Relaxed structures from a DFT study of an O vacancy near the interface of monoclinic HfO2(001) on amorphous SiO2

They can include metastable forms and reference structures, such as a clean host or a free molecule. Learned potentials proposed many of the starting structures, and made any amorphous part.

A periodic cell (Hf50O177Si39, charge +2), relaxed in r2SCAN:
266
Lattice="11.4649 0 0 0.1224 11.5557 0 0 0 26.6217" pbc="T T T"
O 10.438 1.81 0.036
O 1.002 6.655 0.092
O 2.8 8.486 0.12
O 7.878 8.849 0.129
O 6.264 4.004 0.199
O 9.699 5.287 0.527
O 0.529 9.296 0.486
O 7.348 0.348 0.589
O 5.459 6.946 0.756
Hf 5.633 11.408 0.778
Hf 3.555 6.718 0.962
Hf 9.955 9.019 0.982
Hf 0.616 2.208 1.208
Hf 7.825 4.49 1.188
Hf 9.063 0.77 1.377
Hf 4.909 3.232 1.424
Hf 2.372 10.096 1.434
Hf 0.132 5.565 1.567
O 1.282 0.415 1.665
O 3.649 4.802 1.686
Hf 6.839 7.929 1.68
O 8.375 2.709 1.798
O 5.929 9.704 1.89
O 10.636 7.348 1.972
O 5.575 1.478 2.384
O 7.779 6.145 2.441
O 10.142 10.699 2.358
O 0.902 3.749 2.487
O 3.323 8.403 2.536
O 3.941 11.056 2.463
O 10.787 1.737 2.675
O 1.778 6.263 2.714
O 8.626 8.659 2.714
O 6.345 4.025 2.779
O 3.469 2.769 3.062
O 10.361 5.124 3.231
O 1.27 9.765 3.172
O 8.146 0.547 3.253
O 5.896 7.571 3.49
Hf 0.356 11.55 3.632
Hf 7.189 2.294 3.708
Hf 2.647 4.581 3.653
Hf 9.53 6.977 3.716
Hf 4.861 9.349 3.687
Hf 3.995 1.05 3.979
Hf 1.819 7.938 4.096
Hf 8.686 10.293 4.1
Hf 10.881 3.369 4.171
Hf 6.354 5.687 4.187
O 1.971 0.737 4.355
O 4.351 5.329 4.426
O 6.678 10.02 4.437
O 8.899 3.023 4.508
O 11.275 7.565 4.52
O 5.888 1.316 5.012
O 10.585 10.572 5.003
O 1.345 3.641 5.051
O 8.257 5.937 5.105
O 3.687 8.245 5.12
O 4.37 10.741 5.228
O 11.196 1.474 5.29
O 6.641 3.781 5.359
O 2.093 6.09 5.356
O 8.999 8.396 5.359
O 3.619 2.091 5.803
O 1.397 9.007 5.844
O 10.534 4.388 5.943
O 8.305 11.305 5.903
O 5.981 6.585 6.03
Hf 1.629 1.736 6.263
Hf 10.896 8.62 6.333
Hf 6.298 10.964 6.269
Hf 8.509 4.059 6.364
Hf 3.948 6.355 6.359
Hf 9.936 0.425 6.706
Hf 5.34 2.751 6.706
Hf 3.135 9.655 6.718
Hf 0.814 5.073 6.781
Hf 7.733 7.352 6.796
O 2.191 11.462 7.011
O 9.013 2.245 7.124
O 4.403 4.539 7.118
O 6.749 9.129 7.074
O 11.361 6.867 7.211
O 6.237 1.048 7.63
O 10.915 10.278 7.606
O 1.683 3.347 7.671
O 4.032 7.953 7.732
O 8.61 5.651 7.762
O 0.132 1.288 7.922
O 4.803 10.524 7.873
O 7.045 3.625 7.983
O 2.475 5.914 8.01
O 9.385 8.19 8.021
O 8.86 0.084 8.498
O 4.283 2.421 8.493
O 2.025 9.293 8.456
O 11.194 4.714 8.601
O 6.697 7.037 8.664
Hf 7.947 1.878 8.911
Hf 5.695 8.81 8.928
Hf 1.121 11.117 8.866
Hf 3.354 4.213 8.971
Hf 10.261 6.517 9.077
Hf 4.73 0.598 9.272
Hf 0.185 2.897 9.369
Hf 2.522 7.559 9.449
Hf 9.408 9.833 9.355
Hf 7.135 5.21 9.45
O 2.736 0.247 9.649
O 7.418 9.533 9.714
O 9.666 2.444 9.869
O 5.128 4.885 9.855
O 0.56 7.102 9.907
O 6.619 0.849 10.234
O 11.29 10.138 10.178
O 2.052 3.184 10.279
O 9.008 5.375 10.396
O 4.464 7.741 10.368
O 0.494 0.998 10.532
O 7.367 3.301 10.535
O 5.16 10.242 10.482
O 2.863 5.61 10.623
O 9.72 7.918 10.729
O 4.345 1.631 11.043
O 2.141 8.845 11.078
O 8.998 10.962 11.12
O 11.285 3.873 11.257
Hf 2.344 1.219 11.524
O 6.753 6.125 11.526
Hf 9.249 3.642 11.615
Hf 4.741 5.92 11.635
Hf 7.088 10.469 11.595
Hf 0.142 8.251 11.71
Hf 6.157 2.203 11.793
Hf 10.784 11.547 11.829
Hf 3.885 9.472 11.884
Hf 1.579 4.604 12.042
O 3.046 11.144 12.33
Hf 8.446 7.052 12.432
O 7.56 8.777 12.38
O 5.037 3.862 12.489
O 1.497 6.876 12.555
O 11.031 9.839 12.691
O 9.666 1.66 12.793
O 2.571 2.899 12.839
O 7.237 0.672 12.866
O 4.032 7.718 12.988
O 0.729 0.669 13.146
O 7.636 3.076 13.05
O 9.387 4.944 13.138
O 5.475 10.514 13.07
O 10.523 7.079 13.187
O 3.319 5.398 13.276
O 4.803 1.599 13.595
Si 8.276 1.704 13.649
Si 4.025 3.11 13.552
Si 2.742 6.892 13.59
O 0.508 4.789 13.671
Si 10.629 5.6 13.986
Si 5.051 0.048 14.236
O 1.616 9.838 14.269
O 8.15 7.004 14.417
Si 0.86 11.311 14.475
O 10.805 11.053 15.04
O 3.919 3.516 15.069
O 2.304 7.412 15.062
O 3.941 11.051 15.081
O 8.224 1.668 15.271
O 6.162 0.232 15.382
Si 1.616 8.807 15.537
O 10.499 5.445 15.605
O 1.545 0.418 15.74
O 8.952 9.199 15.693
Si 8.272 7.71 15.85
O 11.528 8.67 15.958
Si 10.386 9.839 16.044
Si 6.915 1.367 16.236
Si 2.928 11.12 16.323
O 6.022 2.721 16.448
Si 4.629 3.57 16.508
O 6.803 7.801 16.504
O 2.465 9.593 16.69
O 4.77 5.144 16.832
O 9.111 6.956 17.046
Si 10.337 5.917 17.151
O 3.564 2.939 17.54
O 10.396 10.458 17.532
O 3.454 0.29 17.607
O 7.236 0.744 17.696
O 0.227 6.649 17.671
O 4.612 7.672 17.774
Si 6.135 8.254 17.888
Si 4.229 6.108 18.021
O 6.39 9.841 17.971
O 10.078 4.776 18.334
O 2.651 5.968 18.273
Si 3.172 1.664 18.425
Si 7.113 11.062 18.738
O 1.617 1.679 18.845
Si 1.253 6.451 18.897
Si 10.166 10.675 19.099
O 5.019 5.581 19.332
O 6.702 7.611 19.289
O 8.569 10.715 19.382
O 10.811 0.456 19.59
O 4.116 1.718 19.728
O 1.476 7.829 19.723
Si 10.73 4.477 19.823
O 0.616 5.372 19.922
O 10.876 9.471 19.938
O 6.067 11.379 19.934
Si 0.463 1.55 19.963
O 11.153 2.94 20.077
Si 6.163 6.356 20.157
O 7.372 5.355 20.494
Si 0.831 9.029 20.547
Si 4.972 0.808 20.738
O 1.932 10.233 20.658
O 9.772 4.811 21.099
O 1.246 1.099 21.378
O 5.972 1.68 21.635
O 5.457 6.744 21.585
O 3.809 0.057 21.655
Si 8.309 4.963 21.749
Si 2.341 11.398 21.681
O 5.17 4.097 22.094
O 0.625 8.68 22.128
O 7.713 3.588 22.446
Si 6.213 2.953 22.579
Si 4.993 5.613 22.645
O 8.243 6.168 22.871
O 3.491 5.762 23.15
O 1.905 10.802 23.358
Si 0.728 9.416 23.526
O 5.923 5.695 23.978
O 10.819 10.043 24.003
O 5.829 2.399 24.079
Si 7.274 6.535 24.136
O 3.403 1.171 24.248
O 1.515 4.744 24.228
O 9.721 0.791 24.323
O 10.972 3.057 24.34
O 6.899 8.084 24.375
O 8.184 10.267 24.458
Si 3.046 5.092 24.557
O 1.306 8.426 24.62
O 10.59 5.535 24.735
Si 2.269 0.197 24.842
Si 9.637 10.809 24.808
Si 4.461 2.246 24.922
O 3.726 3.667 24.985
Si 0.196 4.367 25.003
Si 10.843 1.651 25.058
O 0.885 1.002 25.185
Si 7.145 9.371 25.336
O 8.045 6.026 25.495
O 3.353 6.072 25.756
Si 9.635 6.249 25.801
O 5.849 10.225 25.773
O 10.06 7.773 25.966
O 2.853 10.987 26.144
Si 1.292 8.151 26.21
O 9.849 10.788 26.417
O 4.658 1.732 26.488
O 0.552 3.99 26.584

A periodic cell (Hf50O177Si39, charge +1, net moment 1 μB), relaxed in r2SCAN:
266
Lattice="11.4649 0 0 0.1224 11.5557 0 0 0 26.6217" pbc="T T T"
O 10.197 1.952 0.144
O 7.834 8.873 0.056
O 3.811 11.048 0.082
O 1.195 6.752 0.166
O 6.366 4.262 0.344
O 9.705 5.364 0.472
O 0.62 9.354 0.52
O 7.32 0.265 0.605
O 5.376 7.142 0.604
Hf 3.497 6.717 0.804
Hf 10.008 9.051 1.013
Hf 5.468 0.005 1.131
Hf 0.624 2.138 1.066
Hf 7.98 4.492 1.304
Hf 9.023 0.751 1.405
Hf 4.997 3.382 1.523
Hf 0.172 5.557 1.549
Hf 2.458 10.088 1.49
Hf 6.801 7.939 1.616
O 1.341 0.372 1.735
O 3.754 4.937 1.805
O 8.293 2.645 1.915
O 5.938 9.721 1.921
O 10.677 7.363 1.987
O 7.774 6.186 2.432
O 10.148 10.696 2.402
O 5.58 1.515 2.497
O 0.944 3.737 2.453
O 3.305 8.405 2.504
O 10.812 1.704 2.689
O 8.623 8.662 2.693
O 3.991 11.046 2.718
O 1.734 6.254 2.774
O 6.41 4.031 2.905
O 3.538 2.82 3.121
O 10.299 5.072 3.143
O 1.305 9.767 3.233
O 8.103 0.504 3.303
O 5.862 7.541 3.437
Hf 0.254 0.011 3.635
Hf 2.645 4.601 3.68
Hf 9.533 6.973 3.689
Hf 4.87 9.337 3.748
Hf 7.233 2.289 3.805
Hf 3.98 1.096 4.096
Hf 10.926 3.338 4.118
Hf 1.808 7.939 4.096
Hf 8.697 10.268 4.122
Hf 6.345 5.715 4.215
O 1.977 0.763 4.424
O 8.944 3.005 4.548
O 4.361 5.308 4.512
O 11.268 7.543 4.54
O 6.678 9.98 4.489
O 10.592 10.563 5.027
O 5.886 1.313 5.098
O 1.35 3.625 5.06
O 8.258 5.937 5.104
O 3.677 8.234 5.126
O 11.192 1.475 5.316
O 4.393 10.721 5.335
O 6.679 3.769 5.436
O 2.097 6.076 5.392
O 8.998 8.387 5.362
O 3.615 2.103 5.901
O 10.554 4.414 5.908
O 1.4 8.977 5.883
O 8.309 11.299 5.929
O 5.982 6.622 6.046
Hf 1.61 1.735 6.307
Hf 10.898 8.615 6.343
Hf 6.302 10.953 6.32
Hf 8.552 4.057 6.381
Hf 3.946 6.341 6.389
Hf 9.938 0.414 6.717
Hf 3.135 9.647 6.744
Hf 5.367 2.754 6.766
Hf 0.807 5.07 6.786
Hf 7.743 7.35 6.808
O 2.184 11.451 7.045
O 6.764 9.124 7.12
O 9.025 2.241 7.156
O 4.433 4.548 7.178
O 11.363 6.863 7.235
O 10.92 10.272 7.629
O 6.247 1.038 7.688
O 1.682 3.355 7.7
O 8.616 5.655 7.768
O 4.035 7.953 7.754
O 0.135 1.286 7.948
O 4.812 10.513 7.932
O 7.063 3.616 8.029
O 2.479 5.911 8.04
O 9.387 8.189 8.032
O 8.864 0.074 8.52
O 2.028 9.289 8.494
O 4.299 2.423 8.55
O 11.173 4.699 8.605
O 6.699 7.023 8.684
Hf 7.95 1.865 8.939
Hf 1.122 11.11 8.89
Hf 3.356 4.211 9
Hf 5.699 8.8 8.958
Hf 10.261 6.512 9.087
Hf 4.736 0.59 9.311
Hf 0.188 2.896 9.387
Hf 9.409 9.825 9.373
Hf 7.129 5.201 9.468
Hf 2.523 7.554 9.468
O 2.738 0.242 9.678
O 7.421 9.528 9.741
O 9.673 2.426 9.891
O 5.125 4.873 9.892
O 0.562 7.085 9.928
O 11.291 10.126 10.201
O 6.624 0.837 10.277
O 2.053 3.174 10.306
O 9.001 5.366 10.401
O 4.462 7.729 10.393
O 5.166 10.229 10.522
O 0.492 0.989 10.552
O 7.369 3.287 10.567
O 2.862 5.602 10.653
O 9.72 7.913 10.731
O 4.348 1.617 11.085
O 2.142 8.834 11.107
O 9.002 10.953 11.145
O 11.284 3.871 11.266
Hf 2.342 1.208 11.548
O 6.745 6.112 11.533
Hf 9.245 3.617 11.621
Hf 7.089 10.461 11.624
Hf 4.735 5.91 11.663
Hf 0.14 8.241 11.723
Hf 6.16 2.192 11.829
Hf 10.787 11.535 11.849
Hf 3.885 9.463 11.914
Hf 1.581 4.591 12.059
Hf 8.43 7.029 12.42
O 7.556 8.763 12.391
O 3.051 11.136 12.357
O 5.037 3.854 12.524
O 1.488 6.875 12.589
O 11.041 9.828 12.709
O 9.671 1.653 12.812
O 7.245 0.659 12.898
O 2.57 2.889 12.862
O 4.034 7.705 13.011
O 7.641 3.063 13.082
O 9.374 4.943 13.107
O 5.478 10.503 13.104
O 0.738 0.667 13.157
O 10.501 7.076 13.195
O 3.308 5.391 13.303
O 4.808 1.589 13.626
Si 4.022 3.095 13.579
Si 2.738 6.888 13.617
Si 8.285 1.693 13.676
O 0.495 4.779 13.674
Si 10.61 5.587 13.963
Si 5.056 0.039 14.269
O 1.631 9.843 14.286
O 8.057 6.928 14.385
Si 0.871 11.312 14.489
O 10.811 11.051 15.033
O 3.897 3.496 15.095
O 2.317 7.421 15.088
O 3.946 11.049 15.116
O 8.241 1.651 15.298
O 6.175 0.227 15.405
O 8.97 9.128 15.499
O 10.421 5.402 15.559
Si 1.625 8.818 15.559
O 1.548 0.429 15.751
Si 8.226 7.693 15.783
O 11.534 8.672 15.956
Si 10.35 9.8 15.976
Si 6.921 1.369 16.258
O 6.041 2.736 16.426
Si 2.929 11.139 16.356
Si 4.649 3.58 16.515
O 6.784 7.908 16.461
O 2.456 9.613 16.717
O 4.814 5.162 16.793
O 9.047 6.939 16.989
Si 10.261 5.882 17.095
O 10.182 10.371 17.46
O 3.46 0.328 17.623
O 3.612 2.972 17.58
O 0.159 6.597 17.596
O 7.208 0.767 17.728
O 4.585 7.694 17.7
Si 4.202 6.132 17.948
Si 6.094 8.3 17.855
O 6.303 9.889 17.999
O 2.617 5.972 18.103
O 10.006 4.712 18.231
Si 3.147 1.701 18.444
O 1.565 1.733 18.736
Si 1.216 6.362 18.788
Si 7.049 11.094 18.779
Si 10.079 10.594 19.041
O 6.656 7.621 19.237
O 4.93 5.625 19.301
O 10.796 0.358 19.422
O 8.498 10.704 19.408
Si 10.705 4.38 19.691
O 0.652 5.178 19.734
O 1.382 7.698 19.668
Si 0.408 1.477 19.845
O 4.036 1.751 19.783
O 10.768 9.353 19.828
O 11.012 2.827 19.964
O 6.019 11.454 19.969
Si 6.118 6.36 20.102
O 7.334 5.341 20.359
Si 0.724 8.917 20.47
O 1.806 10.134 20.45
Si 4.845 0.793 20.799
O 9.781 4.834 20.946
O 1.185 1.018 21.217
O 5.45 6.747 21.548
Si 8.312 4.931 21.579
Si 2.181 11.242 21.583
O 3.791 11.508 21.58
O 5.79 1.633 21.798
O 0.467 8.523 22.031
O 5.292 4.129 22.101
O 7.794 3.512 22.229
Si 6.3 2.949 22.572
Si 5.029 5.628 22.642
O 8.245 6.131 22.699
O 1.689 10.617 23.023
O 3.519 5.663 23.156
Si 0.673 9.374 23.384
O 5.957 5.833 23.96
Si 7.365 6.593 23.984
O 10.725 9.889 23.958
O 6.173 2.586 24.167
O 1.538 4.542 24.18
O 7.089 8.18 24.162
O 9.98 0.775 24.356
O 4.356 0.687 24.456
O 10.765 3.182 24.45
Si 3.086 4.817 24.475
O 8.216 10.456 24.504
O 1.249 8.421 24.561
O 3.748 3.335 24.652
O 10.771 5.716 24.731
Si 9.748 10.827 24.815
Si 4.814 2.172 24.965
Si 0.199 4.403 25.003
Si 4.305 10.77 25.132
Si 10.862 1.783 25.225
Si 7.245 9.392 25.222
O 8.16 6.131 25.32
O 5.813 10.153 25.513
Si 9.702 6.332 25.747
O 0.892 1.489 25.76
O 3.417 5.672 25.781
O 10.131 7.843 26.013
Si 1.324 8.239 26.15
O 9.905 10.792 26.445
O 4.918 1.973 26.605
O 0.535 4.123 26.61
O 2.875 8.599 26.585

A periodic cell (Hf50O177Si39), relaxed in r2SCAN:
266
Lattice="11.4649 0 0 0.1224 11.5557 0 0 0 26.6217" pbc="T T T"
O 2.805 8.693 0.042
O 10.471 1.815 0.116
O 7.935 8.771 0.132
O 1.119 6.814 0.183
O 3.554 11.353 0.198
O 6.142 4.196 0.295
O 9.802 5.47 0.49
O 7.334 0.382 0.636
O 5.36 7.09 0.638
O 0.546 9.409 0.551
Hf 7.989 4.323 0.788
Hf 3.47 6.811 0.867
Hf 5.644 11.262 0.895
Hf 9.96 9.05 0.996
Hf 0.705 2.212 1.121
Hf 9.056 0.764 1.434
Hf 4.878 3.344 1.547
Hf 0.162 5.598 1.545
Hf 2.401 10.102 1.549
Hf 6.849 7.785 1.633
O 3.604 4.918 1.718
O 1.221 0.341 1.761
O 8.305 2.7 1.874
O 10.666 7.399 1.998
O 5.982 9.625 1.956
O 7.776 6.029 2.319
O 5.475 1.439 2.38
O 10.113 10.67 2.426
O 0.909 3.744 2.453
O 3.289 8.35 2.525
O 10.804 1.72 2.718
O 8.595 8.622 2.729
O 3.969 10.924 2.737
O 1.698 6.265 2.803
O 6.215 3.95 2.933
O 3.436 2.79 3.119
O 10.376 5.111 3.2
O 8.102 0.508 3.296
O 1.275 9.747 3.277
O 5.888 7.475 3.444
Hf 0.216 0.006 3.653
Hf 7.179 2.288 3.718
Hf 2.608 4.601 3.677
Hf 9.51 6.94 3.671
Hf 4.879 9.282 3.743
Hf 3.991 1.041 4.007
Hf 10.872 3.343 4.117
Hf 1.776 7.924 4.114
Hf 8.674 10.25 4.112
Hf 6.353 5.623 4.153
O 1.963 0.736 4.403
O 8.894 3.001 4.527
O 4.327 5.313 4.477
O 6.669 9.953 4.496
O 11.235 7.538 4.555
O 5.868 1.29 5.04
O 10.562 10.535 5.044
O 1.314 3.615 5.054
O 8.238 5.904 5.082
O 3.661 8.209 5.134
O 11.175 1.448 5.323
O 4.385 10.691 5.33
O 6.65 3.747 5.423
O 2.072 6.057 5.4
O 8.966 8.364 5.373
O 3.608 2.072 5.855
O 10.523 4.377 5.936
O 1.38 8.952 5.91
O 8.289 11.282 5.929
O 5.971 6.573 6.027
Hf 1.612 1.717 6.269
Hf 10.864 8.599 6.339
Hf 6.285 10.94 6.3
Hf 8.517 4.035 6.362
Hf 3.944 6.326 6.361
Hf 9.919 0.397 6.707
Hf 5.334 2.728 6.719
Hf 3.124 9.632 6.73
Hf 0.786 5.05 6.773
Hf 7.708 7.325 6.776
O 2.171 11.437 7.038
O 9.005 2.224 7.146
O 4.401 4.52 7.15
O 6.735 9.104 7.11
O 11.337 6.842 7.233
O 10.9 10.26 7.637
O 6.227 1.033 7.662
O 1.667 3.341 7.686
O 4.022 7.938 7.75
O 8.594 5.642 7.762
O 0.121 1.274 7.942
O 4.797 10.503 7.929
O 7.043 3.607 8.014
O 2.463 5.9 8.033
O 9.368 8.178 8.031
O 8.844 0.065 8.519
O 4.273 2.404 8.525
O 2.023 9.284 8.496
O 11.162 4.69 8.613
O 6.677 7.012 8.677
Hf 7.934 1.859 8.917
Hf 5.685 8.79 8.943
Hf 1.108 11.1 8.873
Hf 3.338 4.197 8.972
Hf 10.247 6.504 9.069
Hf 4.72 0.582 9.288
Hf 0.174 2.88 9.366
Hf 7.117 5.19 9.441
Hf 2.511 7.543 9.445
Hf 9.394 9.815 9.356
O 2.725 0.229 9.675
O 7.407 9.517 9.735
O 9.657 2.423 9.886
O 5.111 4.872 9.866
O 0.546 7.091 9.915
O 11.274 10.118 10.197
O 6.607 0.828 10.258
O 2.036 3.163 10.292
O 8.983 5.372 10.41
O 4.443 7.719 10.386
O 0.478 0.981 10.538
O 7.355 3.283 10.548
O 5.154 10.22 10.515
O 2.844 5.591 10.633
O 9.704 7.911 10.728
O 4.333 1.616 11.067
O 2.127 8.841 11.097
O 8.982 10.949 11.137
O 11.272 3.865 11.262
Hf 2.328 1.206 11.528
O 6.73 6.111 11.526
Hf 9.236 3.626 11.609
Hf 4.722 5.914 11.63
Hf 7.075 10.452 11.611
Hf 0.129 8.25 11.703
Hf 6.147 2.189 11.799
Hf 10.765 11.535 11.828
Hf 3.863 9.468 11.9
Hf 1.566 4.592 12.036
Hf 8.429 7.022 12.39
O 7.549 8.754 12.385
O 3.047 11.147 12.364
O 5.023 3.851 12.485
O 1.478 6.88 12.564
O 11.025 9.834 12.703
O 9.655 1.654 12.803
O 2.553 2.893 12.844
O 7.227 0.666 12.885
O 4.018 7.726 13.012
O 0.721 0.669 13.132
O 7.621 3.074 13.056
O 9.388 4.922 13.13
O 5.476 10.507 13.095
O 10.5 7.073 13.175
O 3.305 5.404 13.27
Si 4.011 3.103 13.543
O 4.779 1.593 13.612
Si 2.726 6.893 13.593
Si 8.265 1.706 13.654
O 0.505 4.788 13.673
Si 10.621 5.597 13.967
Si 5.038 0.045 14.25
O 1.612 9.835 14.264
O 8.087 6.923 14.37
Si 0.855 11.308 14.456
O 3.91 3.553 15.045
O 10.798 11.062 15.018
O 2.288 7.411 15.07
O 3.942 11.019 15.1
O 8.214 1.69 15.278
O 6.141 0.272 15.398
Si 1.596 8.809 15.536
O 8.945 9.156 15.491
O 10.484 5.465 15.583
O 1.541 0.427 15.71
Si 8.234 7.701 15.758
O 11.503 8.672 15.931
Si 10.334 9.816 15.961
Si 6.894 1.419 16.235
Si 2.908 11.126 16.322
O 6.011 2.784 16.425
O 6.777 7.882 16.415
Si 4.611 3.622 16.485
O 2.424 9.606 16.696
O 4.743 5.198 16.803
O 9.064 6.983 16.984
Si 10.294 5.947 17.119
O 10.185 10.394 17.446
O 3.532 2.986 17.491
O 3.421 0.329 17.587
O 7.206 0.82 17.701
O 0.17 6.676 17.672
O 4.597 7.742 17.697
Si 6.115 8.333 17.803
O 6.345 9.922 17.892
Si 4.206 6.187 17.978
O 2.628 6.073 18.223
O 10.018 4.782 18.261
Si 3.096 1.719 18.371
O 1.52 1.758 18.685
Si 7.046 11.123 18.718
Si 1.208 6.435 18.886
Si 10.068 10.634 19.024
O 6.708 7.692 19.19
O 5.007 5.683 19.29
O 10.774 0.402 19.413
O 8.483 10.744 19.375
O 4.016 1.794 19.683
Si 10.703 4.425 19.723
Si 0.394 1.516 19.828
O 0.656 5.206 19.781
O 1.323 7.73 19.833
O 10.755 9.406 19.822
O 5.969 11.439 19.875
O 10.996 2.864 19.957
Si 6.187 6.445 20.08
O 7.408 5.443 20.368
O 1.803 10.195 20.486
Si 0.682 9.014 20.555
Si 4.846 0.845 20.688
O 9.799 4.859 21.003
O 1.199 1.084 21.187
O 3.698 0.055 21.539
O 5.536 6.848 21.52
O 5.854 1.75 21.557
Si 8.329 5.019 21.628
Si 2.216 11.328 21.59
O 5.202 4.216 22.018
O 0.338 8.765 22.125
O 7.734 3.616 22.255
Si 6.224 3.028 22.448
Si 5.03 5.732 22.582
O 8.277 6.199 22.766
O 3.508 5.959 23.018
O 1.785 10.739 23.047
Si 0.66 9.625 23.462
O 5.974 5.787 23.906
O 5.956 2.485 23.979
O 10.839 10.415 24.028
O 1.578 4.672 24.136
Si 7.347 6.599 24.055
O 6.968 8.139 24.304
O 10.99 3.023 24.446
Si 3.054 5.248 24.407
O 9.316 1.03 24.524
O 3.41 1.379 24.545
O 8.246 10.279 24.51
O 1.169 8.594 24.601
O 3.969 3.953 24.696
O 10.73 5.608 24.697
Si 4.582 2.505 24.8
Si 9.614 11.017 24.882
Si 0.264 4.364 24.972
Si 9.787 2.353 25.297
Si 7.214 9.365 25.35
O 8.168 6.133 25.392
O 3.279 6.205 25.637
Si 9.759 6.357 25.731
O 8.638 3.343 25.764
O 5.919 10.168 25.838
O 10.206 7.876 25.924
Si 2.963 1.221 26.156
Si 1.268 8.313 26.18
O 4.579 2.066 26.449
O 9.831 10.856 26.494
O 0.601 4.085 26.574
